Monoclinic Y4Se3STe2 from first principles

This crystal was derived from Y2Se2Te (Immm; itself a constructed crystal) by replacing 25% of the Se by S in an ordered pattern.

HSE06: hybrid DFT (our DFT code), gave the structure
r2SCAN: meta-GGA DFT (our DFT code), relaxed for itself
PET-OMAD-S: machine-learned potential, relaxed for itself

Computing times, on virtual CPUs of a shared AMD EPYC server
Method | k-points | One run
HSE06 (our DFT code) | 3×3×3 | 72 s on 2 CPUs
r2SCAN (our DFT code) | 4×4×4 | 88 s on 1 CPU
LAK (VASP) | 4×4×4 | not given
PET-OMAD-S | n/a | under 1 s on 1 CPU
One run is the wall time to compute the 10-atom cell from scratch, at fixed geometry with those k-points, plus any analysis of its bands, orbitals and charges, which differs between methods. Semilocal runs correct the energies, forces and stresses of HSE06 (our DFT code) for a coarse k-mesh, and a single run's time leaves them out.

Spin-orbit coupling is left out of the properties listed below, though the crystal holds Te. The formation energy's elemental references include the S8 molecule.

Monoclinic, C2 (No. 5), with a = 6.988 Å, b = 13.462 Å, c = 6.987 Å, β = 105.7°
S 2b (0, 0.0463, 1/2)
Se 2a (0, 0.5577, 0), 2b (0, 0.4448, 1/2), 2a (0, 0.9447, 0)
Y 4c (0.251, 0.4167, 0.251), 4c (0.243, 0.0862, 0.256)
Te 2b (0, 0.7500, 1/2), 2a (0, 0.2508, 0)

At 0 K, PBEsol in our DFT code finds a vibration that is very soft or unstable. Its HSE06 energy of mixing from Y2Se2Te and Y2S2Te in the Immm structure is +4 meV/atom.

Band gap (eV): HSE06 gives 2.29, r2SCAN gives 1.91
Formation energy (eV/atom): HSE06 gives −2.037, r2SCAN gives −2.075, PET-OMAD-S gives −1.769
Volume per atom (Å³): HSE06 gives 31.64, r2SCAN gives 31.74, PET-OMAD-S gives 30.28
Bulk modulus (GPa): HSE06 gives 44, r2SCAN gives 45, PET-OMAD-S gives 41
Harmonic-mean electron mass (m_e): r2SCAN gives 0.410
Shear modulus (GPa): HSE06 gives 23, r2SCAN gives 24, PET-OMAD-S gives 23

In HSE06 the gap is indirect. PBEsol in our DFT code disagrees on the band gap, giving 1.33 eV.